Relaxed surfaces of Cr5O12 (R-3)

Miller indices refer to the conventional cell with roughly a = 8.5 Å, c = 22.6 Å. A slab's termination, or an adsorbate's site, needn't be the most stable one. Unless it was free, the lattice is the bulk crystal's, which may come from another functional.

A (01-12) slab with H2O added as an adsorbate (20 Cr, 2 H and 49 O atoms), relaxed in r2SCAN+U with the first 20 atoms held:
71
Lattice="8.7081 0 0 0 9.0862 0 0 0 26.9387" pbc="T T F"
O 7.701 6.85 5.848
O 4.739 1.787 6.09
O 7.233 2.002 6.966
O 7.889 4.574 7.174
Cr 7.446 6.186 7.239
Cr 5.67 1.509 7.317
O 5.82 6.275 7.637
O 5.652 8.957 7.678
Cr 8.609 2.963 7.817
O 3.133 6.087 7.915
O 2.952 8.753 7.946
O 0.825 1.262 8
Cr 4.453 7.517 7.988
O 1.599 3.892 8.089
O 8.355 6.994 8.376
O 5.141 2.354 8.636
Cr 1.921 0.48 8.933
Cr 2.453 4.999 8.946
O 8.104 3.016 9.611
O 4.614 7.539 9.834
O 2.759 1.59 9.797
O 3.631 4.256 9.805
O 1.465 5.767 10.013
O 1.193 8.533 9.99
Cr 0 7.017 10.272
Cr 4.347 2.55 10.352
O 7.522 5.484 10.53
O 7.167 8.213 10.517
O 5.165 0.865 10.917
Cr 7.468 3.882 10.877
Cr 5.584 8.373 10.906
O 5.903 3.466 11.092
O 3.424 2.831 12.048
O 8.343 3.551 12.216
O 0.346 7.03 12.238
O 5.279 7.719 12.364
O 2.786 7.106 13.345
O 3.548 0.607 13.507
Cr 3.12 2.182 13.506
Cr 1.222 6.686 13.582
O 1.534 2.336 13.887
O 1.189 5.073 13.896
Cr 4.355 7.999 14.054
Cr 0.007 3.543 14.151
O 7.501 2.032 14.384
O 7.248 4.787 14.421
O 4.077 3.026 14.585
O 5.062 6.28 14.584
O 5.954 8.959 14.609
O 0.616 7.496 14.886
Cr 6.794 0.997 15.448
Cr 6.237 5.556 15.462
O 3.577 8.181 15.785
O 0.365 3.513 16.034
O 7.056 6.68 16.324
O 7.91 0.246 16.377
Cr 4.26 3.032 16.425
O 5.769 1.807 16.452
O 5.562 4.471 16.504
O 3.077 1.572 16.745
Cr 0.038 7.593 16.735
O 2.892 4.252 16.825
Cr 3.077 9.024 17.109
Cr 1.251 4.331 17.182
O 0.812 5.928 17.222
O 1.527 8.543 17.499
O 4.057 8.749 18.314
O 0.973 3.668 18.577
O 7.933 7.787 18.632
H 7 8.04 18.608
H 8.406 8.506 19.07

A (01-12) slab with H2O added as an adsorbate (20 Cr, 2 H and 49 O atoms), relaxed in r2SCAN+U with the first 20 atoms held:
71
Lattice="8.7081 0 0 0 9.0862 0 0 0 26.9387" pbc="T T F"
O 7.701 6.85 5.848
O 4.739 1.787 6.09
O 7.233 2.002 6.966
O 7.889 4.574 7.174
Cr 7.446 6.186 7.239
Cr 5.67 1.509 7.317
O 5.82 6.275 7.637
O 5.652 8.957 7.678
Cr 8.609 2.963 7.817
O 3.133 6.087 7.915
O 2.952 8.753 7.946
O 0.825 1.262 8
Cr 4.453 7.517 7.988
O 1.599 3.892 8.089
O 8.355 6.994 8.376
O 5.141 2.354 8.636
Cr 1.921 0.48 8.933
Cr 2.453 4.999 8.946
O 8.104 3.016 9.611
O 4.614 7.539 9.834
O 2.76 1.588 9.795
O 3.629 4.256 9.807
O 1.466 5.77 10.01
O 1.188 8.534 9.987
Cr 8.707 7.017 10.262
Cr 4.348 2.549 10.355
O 7.159 8.197 10.536
O 7.54 5.473 10.555
O 5.17 0.864 10.915
Cr 7.475 3.87 10.891
Cr 5.574 8.37 10.917
O 5.906 3.465 11.092
O 3.426 2.814 12.043
O 8.339 3.519 12.237
O 0.383 7.053 12.204
O 5.25 7.732 12.379
O 2.798 7.117 13.385
Cr 3.151 2.217 13.532
O 3.542 0.624 13.558
Cr 1.226 6.715 13.561
O 1.57 2.421 13.931
O 1.15 5.117 13.909
Cr 4.365 8.031 14.096
Cr 0 3.561 14.181
O 7.225 4.794 14.398
O 7.536 2.035 14.492
O 4.154 3.054 14.547
O 5.08 6.317 14.632
O 5.982 8.971 14.602
O 0.582 7.584 14.827
Cr 6.768 0.996 15.508
Cr 6.252 5.559 15.479
O 3.658 8.205 15.878
O 0.308 3.633 16.088
O 7.12 6.653 16.349
O 7.833 0.209 16.483
O 2.904 1.64 16.459
O 5.689 1.778 16.462
Cr 4.227 3.073 16.468
O 2.861 4.418 16.494
O 5.584 4.472 16.51
Cr 0.075 7.616 16.614
Cr 2.993 0.086 17.043
Cr 1.329 4.441 17.12
O 0.843 6.028 17.299
O 1.468 8.612 17.42
O 3.889 0.12 18.351
O 4.147 2.946 18.51
O 1.364 3.712 18.526
H 4.224 1.998 18.741
H 3.247 3.21 18.788

A (01-12) slab with NH3 added as an adsorbate (20 Cr, 3 H, 1 N and 48 O atoms, net moment 2 μB), relaxed in r2SCAN+U with the first 20 atoms held:
72
Lattice="8.7081 0 0 0 9.0862 0 0 0 26.9387" pbc="T T F"
O 7.701 6.85 5.848
O 4.739 1.787 6.09
O 7.233 2.002 6.966
O 7.889 4.574 7.174
Cr 7.446 6.186 7.239
Cr 5.67 1.509 7.317
O 5.82 6.275 7.637
O 5.652 8.957 7.678
Cr 8.609 2.963 7.817
O 3.133 6.087 7.915
O 2.952 8.753 7.946
O 0.825 1.262 8
Cr 4.453 7.517 7.988
O 1.599 3.892 8.089
O 8.355 6.994 8.376
O 5.141 2.354 8.636
Cr 1.921 0.48 8.933
Cr 2.453 4.999 8.946
O 8.104 3.016 9.611
O 4.614 7.539 9.834
O 2.759 1.587 9.802
O 3.627 4.255 9.81
O 1.464 5.769 10.01
O 1.19 8.532 9.986
Cr 8.706 7.016 10.261
Cr 4.348 2.55 10.362
O 7.534 5.477 10.545
O 7.163 8.204 10.527
O 5.168 0.862 10.921
Cr 7.476 3.874 10.886
Cr 5.579 8.369 10.913
O 5.91 3.462 11.096
O 3.458 2.83 12.074
O 8.355 3.524 12.219
O 0.373 7.037 12.21
O 5.263 7.715 12.37
O 2.806 7.117 13.347
O 3.582 0.632 13.568
Cr 3.159 2.216 13.554
Cr 1.24 6.707 13.553
O 1.567 2.385 13.931
O 1.166 5.109 13.921
Cr 4.377 8.017 14.078
Cr 0.012 3.545 14.164
O 7.56 1.994 14.441
O 7.205 4.768 14.357
O 4.091 3.053 14.626
O 5.046 6.28 14.612
O 6.026 8.903 14.578
O 0.629 7.583 14.829
Cr 6.244 5.54 15.44
Cr 6.793 0.96 15.464
O 3.642 8.225 15.849
O 0.237 3.632 16.071
O 7.111 6.663 16.267
O 5.691 1.749 16.373
O 7.856 0.207 16.479
O 5.601 4.468 16.513
O 2.93 1.637 16.647
Cr 4.241 3.072 16.58
Cr 0.08 7.584 16.606
O 2.896 4.41 16.651
Cr 3.018 0.027 17.091
Cr 1.287 4.422 17.109
O 0.711 5.985 17.369
O 1.486 8.558 17.454
H 1.053 2.591 18.445
O 3.931 9.014 18.379
N 4.463 2.946 18.45
O 1.206 3.532 18.62
H 4.28 2.068 18.941
H 4.84 3.669 19.057

A (01-12) slab with NH3 added as an adsorbate (20 Cr, 3 H, 1 N and 48 O atoms), relaxed in r2SCAN+U with the first 20 atoms held:
72
Lattice="8.7081 0 0 0 9.0862 0 0 0 26.9387" pbc="T T F"
O 7.701 6.85 5.848
O 4.739 1.787 6.09
O 7.233 2.002 6.966
O 7.889 4.574 7.174
Cr 7.446 6.186 7.239
Cr 5.67 1.509 7.317
O 5.82 6.275 7.637
O 5.652 8.957 7.678
Cr 8.609 2.963 7.817
O 3.133 6.087 7.915
O 2.952 8.753 7.946
O 0.825 1.262 8
Cr 4.453 7.517 7.988
O 1.599 3.892 8.089
O 8.355 6.994 8.376
O 5.141 2.354 8.636
Cr 1.921 0.48 8.933
Cr 2.453 4.999 8.946
O 8.104 3.016 9.611
O 4.614 7.539 9.834
O 2.759 1.588 9.797
O 3.629 4.256 9.808
O 1.464 5.769 10.01
O 1.19 8.533 9.987
Cr 8.706 7.016 10.259
Cr 4.346 2.55 10.358
O 7.532 5.476 10.543
O 7.162 8.203 10.529
O 5.168 0.864 10.915
Cr 7.474 3.874 10.886
Cr 5.578 8.371 10.914
O 5.907 3.465 11.093
O 3.432 2.82 12.05
O 8.342 3.533 12.231
O 0.375 7.036 12.204
O 5.264 7.731 12.378
O 2.802 7.104 13.354
O 3.539 0.615 13.544
Cr 3.143 2.207 13.532
Cr 1.233 6.702 13.553
O 1.556 2.397 13.924
O 1.159 5.106 13.912
Cr 4.359 8.025 14.083
Cr 0.002 3.552 14.172
O 7.227 4.792 14.407
O 7.524 2.029 14.456
O 4.119 3.028 14.573
O 5.072 6.305 14.622
O 5.97 8.962 14.619
O 0.602 7.578 14.82
Cr 6.778 0.995 15.494
Cr 6.249 5.563 15.475
O 3.613 8.191 15.845
O 0.299 3.604 16.079
O 7.109 6.677 16.329
O 7.867 0.221 16.455
O 5.724 1.79 16.464
Cr 4.241 3.063 16.516
O 5.584 4.486 16.525
O 2.948 1.617 16.581
O 2.848 4.383 16.569
Cr 0.082 7.614 16.602
Cr 3.007 0.029 17.074
Cr 1.291 4.417 17.137
O 0.807 6.009 17.288
O 1.471 8.575 17.453
O 3.932 9.028 18.354
O 1.246 3.711 18.549
N 4.286 2.976 18.587
H 4.434 2.006 18.866
H 3.382 3.274 18.951
H 5.016 3.553 18.991

A (01-12) slab (20 Cr and 48 O atoms), relaxed in r2SCAN+U with the first 20 atoms held:
68
Lattice="8.7081 0 0 0 9.0862 0 0 0 26.9387" pbc="T T F"
O 7.701 6.85 5.848
O 4.739 1.787 6.09
O 7.233 2.002 6.966
O 7.889 4.574 7.174
Cr 7.446 6.186 7.239
Cr 5.67 1.509 7.317
O 5.82 6.275 7.637
O 5.652 8.957 7.678
Cr 8.609 2.963 7.817
O 3.133 6.087 7.915
O 2.952 8.753 7.946
O 0.825 1.262 8
Cr 4.453 7.517 7.988
O 1.599 3.892 8.089
O 8.355 6.994 8.376
O 5.141 2.354 8.636
Cr 1.921 0.48 8.933
Cr 2.453 4.999 8.946
O 8.104 3.016 9.611
O 4.614 7.539 9.834
O 2.758 1.588 9.8
O 3.629 4.256 9.807
O 1.465 5.768 10.01
O 1.191 8.532 9.986
Cr 8.707 7.016 10.262
Cr 4.346 2.55 10.355
O 7.531 5.478 10.543
O 7.166 8.21 10.515
O 5.166 0.864 10.918
Cr 7.47 3.875 10.883
Cr 5.584 8.372 10.909
O 5.902 3.467 11.09
O 3.427 2.84 12.056
O 8.335 3.528 12.226
O 0.374 7.035 12.206
O 5.287 7.726 12.372
O 2.812 7.093 13.332
O 3.539 0.607 13.495
Cr 3.124 2.186 13.515
Cr 1.245 6.685 13.545
O 1.542 2.348 13.909
O 1.186 5.081 13.877
Cr 4.364 8.015 14.07
Cr 0.005 3.549 14.165
O 7.25 4.803 14.412
O 7.516 2.037 14.455
O 4.093 3.007 14.599
O 5.082 6.313 14.628
O 5.949 8.981 14.63
O 0.62 7.537 14.828
Cr 6.788 0.997 15.502
Cr 6.261 5.565 15.481
O 3.559 8.226 15.782
O 0.364 3.581 16.046
O 7.117 6.667 16.343
O 7.887 0.208 16.427
Cr 4.26 3.045 16.444
O 5.757 1.804 16.495
O 5.585 4.47 16.507
Cr 0.107 7.597 16.619
O 3.059 1.612 16.776
O 2.898 4.298 16.783
Cr 3.041 9.054 17.115
Cr 1.273 4.379 17.189
O 0.823 5.988 17.274
O 1.479 8.56 17.47
O 3.981 8.758 18.33
O 1.027 3.701 18.574
